Relaxed structures: I-4 ZnGa2S4(100) on C2/c BiVO4(010)

1 cell of ZnGa2S4(100) on 2 of BiVO4(010), with [010] along [101]; the film is strained by −1.1% and −3.0% in the plane and +2.3% along its normal. The learned potential PET-MAD placed the film on the substrate, for up to three pairs of terminations. DFT then relaxed up to 6 Å on each side of the interface, with the rest of the substrate held and the rest of the film rigid, and the same atoms of each slab alone.

The interface (16 Bi, 14 Ga, 64 O, 28 S, 16 V and 7 Zn atoms), relaxed in r2SCAN+rVV10:
145
Lattice="0.0016 5.1177 0 -10.2208 0 0 0 0 56" pbc="T T F"
O -7.815 1.825 6.71
O -2.704 1.825 6.71
O -10.098 3.327 6.739
O -4.987 3.327 6.739
V -8.946 2.559 7.665
V -3.836 2.559 7.665
Bi -6.378 5.098 7.696
Bi -1.267 5.098 7.696
O -9.769 1.229 8.551
O -4.659 1.229 8.551
O -8.11 3.873 8.563
O -3 3.873 8.563
O -7.146 1.259 9.508
O -2.036 1.259 9.508
O -5.629 3.86 9.509
O -0.518 3.86 9.509
Bi -8.941 0.001 10.411
Bi -3.83 0.001 10.411
V -6.391 2.558 10.408
V -1.28 2.558 10.408
O -5.153 1.871 11.348
O -0.042 1.871 11.348
O -7.624 3.245 11.353
O -2.513 3.245 11.353
O -7.665 0.724 12.439
O -2.555 0.724 12.439
O -5.109 4.394 12.439
O 0.001 4.394 12.439
V -6.388 0 13.355
V -1.278 0 13.355
Bi -8.942 2.559 13.361
Bi -3.832 2.559 13.361
O -5.675 1.271 14.277
O -0.565 1.271 14.277
O -7.099 3.847 14.277
O -1.989 3.847 14.277
O -8.23 1.271 15.345
O -3.12 1.271 15.345
O -9.655 3.847 15.345
O -4.544 3.847 15.345
V -8.943 0 16.267
V -3.833 0 16.267
Bi -6.387 2.559 16.262
Bi -1.277 2.559 16.262
O -5.11 0.724 17.183
O 0.001 0.724 17.183
O -7.665 4.394 17.183
O -2.554 4.394 17.183
O -7.665 1.835 18.222
O -2.555 1.835 18.222
O -5.109 3.282 18.222
O 0.001 3.282 18.222
Bi -6.388 0 19.143
Bi -1.278 0 19.143
V -8.942 2.559 19.138
V -3.832 2.559 19.138
O -9.655 1.288 20.059
O -4.545 1.288 20.059
O -8.229 3.83 20.059
O -3.119 3.83 20.059
O -7.1 1.288 21.127
O -1.99 1.288 21.127
O -5.674 3.829 21.127
O -0.564 3.829 21.127
Bi -8.943 0 22.044
Bi -3.833 0 22.044
V -6.387 2.559 22.049
V -1.277 2.559 22.049
O -5.11 1.835 22.965
O 0 1.835 22.965
O -7.664 3.282 22.965
O -2.554 3.282 22.965
O -7.527 0.704 23.907
O -2.596 0.748 24.006
O -5.073 4.357 24
O -10.183 4.457 24.084
Bi -3.813 2.597 24.813
V -6.385 5.066 24.932
Bi -8.915 2.507 24.957
V -1.318 5.105 24.95
O -7.026 3.646 25.707
O -5.502 1.137 25.835
O -2.046 3.845 25.816
O -0.755 1.226 25.978
O -8.079 0.921 26.432
O -9.692 3.598 26.988
O -4.545 3.741 27.357
V -8.728 4.992 27.646
Bi -6.142 2.333 27.756
Bi -0.988 2.487 28.058
O -4.251 1.21 28.425
O -7.4 4.337 28.399
O -9.665 0.948 28.57
V -3.905 4.694 28.697
O -2.24 4.495 28.764
S -9.873 3.573 30.239
O -4.688 4.182 30.172
S -6.997 1.341 30.306
Ga -5.747 4.999 31.449
Ga -8.398 2.493 31.546
Zn -0.545 4.811 31.843
S -4.45 1.202 32.81
S -2.155 3.634 32.915
S -7.147 3.879 32.873
S -9.587 1.177 33.035
Zn -5.884 2.444 34.181
Ga -0.774 2.438 34.296
Ga -3.344 5.02 34.279
S -9.631 3.773 35.535
S -7.199 1.101 35.577
S -2.125 1.238 35.65
S -4.532 3.671 35.653
Ga -8.424 2.445 36.941
Ga -5.843 5.005 36.945
Zn -0.776 4.999 36.949
S -4.518 1.209 38.237
S -9.63 1.129 38.349
S -2.103 3.643 38.283
S -7.204 3.791 38.302
Zn -5.887 2.44 39.65
Ga -0.734 2.446 39.646
Ga -3.313 5.003 39.641
S -9.628 3.768 40.938
S -7.214 1.084 40.984
S -2.094 1.233 41.003
S -4.518 3.688 41.05
Ga -8.424 2.445 42.342
Ga -5.843 5.005 42.347
Zn -0.776 4.999 42.351
S -4.505 1.202 43.627
S -9.636 1.129 43.749
S -2.096 3.647 43.688
S -7.201 3.798 43.705
Zn -5.868 2.418 45.025
Ga -3.297 5.014 45.04
Ga -0.725 2.467 45.059
S -7.268 1.196 46.396
S -2.107 1.247 46.417
S -9.57 3.694 46.37
S -4.494 3.682 46.463
Ga -6.247 4.679 47.439
Zn -0.403 0.182 47.552
Ga -8.49 2.419 48.035
S -7.022 3.684 49.184
S -9.831 1.236 49.286

The strained slab of I-4 ZnGa2S4(100) alone (14 Ga, 28 S and 7 Zn atoms), relaxed in r2SCAN+rVV10:
49
Lattice="0.0016 5.1177 0 -10.2208 0 0 0 0 33.6" pbc="T T F"
S -9.857 3.665 7.154
S -7.038 1.219 7.265
Ga -8.513 2.483 8.398
Zn -0.41 4.728 8.899
Ga -6.268 0.215 9.007
S -4.51 1.215 9.979
S -2.122 3.656 10.03
S -9.582 1.212 10.083
S -7.278 3.7 10.051
Ga -0.745 2.431 11.388
Zn -5.876 2.484 11.422
Ga -3.315 5.004 11.409
S -7.218 1.099 12.734
S -9.653 3.775 12.693
S -2.116 1.252 12.762
S -4.514 3.696 12.824
Ga -8.443 2.455 14.094
Ga -5.862 5.016 14.099
Zn -0.794 5.009 14.103
S -4.537 1.22 15.39
S -2.121 3.653 15.436
S -9.648 1.14 15.502
S -7.222 3.802 15.455
Zn -5.906 2.45 16.803
Ga -0.753 2.457 16.799
Ga -3.331 5.014 16.795
S -7.232 1.095 18.137
S -9.646 3.779 18.091
S -2.113 1.243 18.156
S -4.537 3.699 18.203
Ga -8.443 2.455 19.495
Ga -5.862 5.016 19.5
Zn -0.794 5.009 19.504
S -4.524 1.213 20.781
S -2.115 3.657 20.842
S -9.655 1.14 20.903
S -7.22 3.809 20.859
Zn -5.887 2.428 22.179
Ga -0.744 2.477 22.212
Ga -3.315 5.025 22.193
S -7.287 1.207 23.549
S -9.589 3.704 23.523
S -2.125 1.258 23.57
S -4.513 3.693 23.616
Ga -6.266 4.69 24.593
Zn -0.422 0.193 24.705
Ga -8.509 2.43 25.188
S -7.041 3.695 26.337
S -9.85 1.246 26.439

The interface (16 Bi, 14 Ga, 64 O, 28 S, 16 V and 7 Zn atoms), relaxed in r2SCAN+rVV10:
145
Lattice="0.0016 5.1177 0 -10.2208 0 0 0 0 57.6" pbc="T T F"
O -8.204 1.145 7.252
O -3.094 1.145 7.252
O -9.704 3.979 7.256
O -4.593 3.979 7.256
V -8.945 0.001 8.194
V -3.835 0.001 8.194
Bi -6.38 2.563 8.227
Bi -1.269 2.563 8.227
O -5.145 0.831 9.1
O -0.035 0.831 9.1
O -7.614 4.291 9.08
O -2.504 4.291 9.08
O -7.636 1.801 10.039
O -2.525 1.801 10.039
O -5.131 3.321 10.032
O -0.02 3.321 10.032
V -8.942 2.558 10.934
V -3.831 2.558 10.934
Bi -6.384 5.117 10.937
Bi -1.274 5.117 10.937
O -9.627 1.327 11.88
O -4.517 1.327 11.88
O -8.261 3.794 11.875
O -3.151 3.794 11.875
O -7.1 1.288 12.982
O -1.99 1.288 12.982
O -5.674 3.829 12.982
O -0.564 3.829 12.982
Bi -8.943 0 13.899
Bi -3.833 0 13.899
V -6.387 2.559 13.904
V -1.277 2.559 13.904
O -5.11 1.835 14.82
O 0 1.835 14.82
O -7.664 3.282 14.82
O -2.554 3.282 14.82
O -7.665 0.724 15.859
O -2.555 0.724 15.859
O -5.109 4.394 15.859
O 0.001 4.394 15.859
V -6.388 0 16.775
V -1.278 0 16.775
Bi -8.942 2.559 16.78
Bi -3.832 2.559 16.78
O -5.675 1.271 17.697
O -0.565 1.271 17.697
O -7.099 3.847 17.697
O -1.989 3.847 17.697
O -8.23 1.271 18.765
O -3.12 1.271 18.765
O -9.655 3.847 18.765
O -4.544 3.847 18.765
V -8.943 0 19.686
V -3.833 0 19.686
Bi -6.387 2.559 19.681
Bi -1.277 2.559 19.681
O -5.11 0.724 20.602
O 0.001 0.724 20.602
O -7.665 4.394 20.602
O -2.554 4.394 20.602
O -7.665 1.835 21.641
O -2.555 1.835 21.641
O -5.109 3.282 21.641
O 0.001 3.282 21.641
Bi -6.388 0 22.562
Bi -1.278 0 22.562
V -8.942 2.559 22.557
V -3.832 2.559 22.557
O -9.655 1.288 23.479
O -4.545 1.288 23.479
O -8.229 3.83 23.479
O -3.119 3.83 23.479
O -7.069 1.329 24.58
O -1.971 1.307 24.594
O -5.706 3.79 24.578
O -0.588 3.797 24.571
Bi -8.945 0.003 25.504
Bi -3.823 0.002 25.52
V -6.393 2.565 25.529
V -1.284 2.566 25.513
O -10.211 1.813 26.434
O -5.065 1.8 26.412
O -7.708 3.333 26.398
O -2.563 3.309 26.419
O -7.694 0.861 27.322
O -2.643 0.784 27.429
O -10.172 4.324 27.391
O -5.127 4.264 27.351
V -6.404 0.029 28.226
Bi -3.891 2.534 28.248
Bi -9.002 2.565 28.222
V -1.264 0.031 28.307
O -5.592 1.214 29.116
O -0.505 1.224 29.213
O -7.201 4.066 29.19
O -1.916 4.023 29.305
S -4.735 3.799 31.131
S -7.702 1.421 31.228
Ga -6.186 2.666 32.301
Zn -3.978 4.941 32.831
Ga -8.479 0.384 32.944
S -10.211 1.401 33.92
S -5.105 1.386 33.991
S -2.32 3.827 33.97
S -7.408 3.89 33.966
Ga -3.73 2.61 35.302
Zn -8.808 2.663 35.334
Ga -1.158 0.066 35.355
S -5.041 3.953 36.611
S -7.474 1.276 36.654
S -2.366 1.436 36.692
S -10.168 3.868 36.751
Ga -8.83 0.075 38.019
Zn -3.677 0.069 38.023
Ga -6.25 2.633 38.014
S -10.156 1.397 39.31
S -5.045 1.317 39.423
S -2.35 3.831 39.356
S -7.469 3.98 39.376
Ga -1.14 0.074 40.715
Zn -8.787 2.628 40.724
Ga -3.719 2.634 40.72
S -5.045 3.956 42.011
S -7.461 1.272 42.057
S -2.359 1.421 42.077
S -10.154 3.876 42.124
Ga -8.83 0.075 43.42
Zn -3.677 0.069 43.424
Ga -6.25 2.633 43.416
S -10.169 1.391 44.701
S -5.038 1.317 44.823
S -2.356 3.835 44.762
S -7.471 3.987 44.779
Ga -1.156 0.085 46.113
Zn -8.805 2.606 46.099
Ga -3.728 2.655 46.133
S -5.103 3.882 47.444
S -7.406 1.384 47.47
S -2.347 1.435 47.491
S -10.179 3.87 47.537
Ga -8.425 4.867 48.513
Zn -4.051 0.371 48.626
Ga -6.184 2.607 49.109
S -7.651 3.872 50.257
S -4.843 1.424 50.36
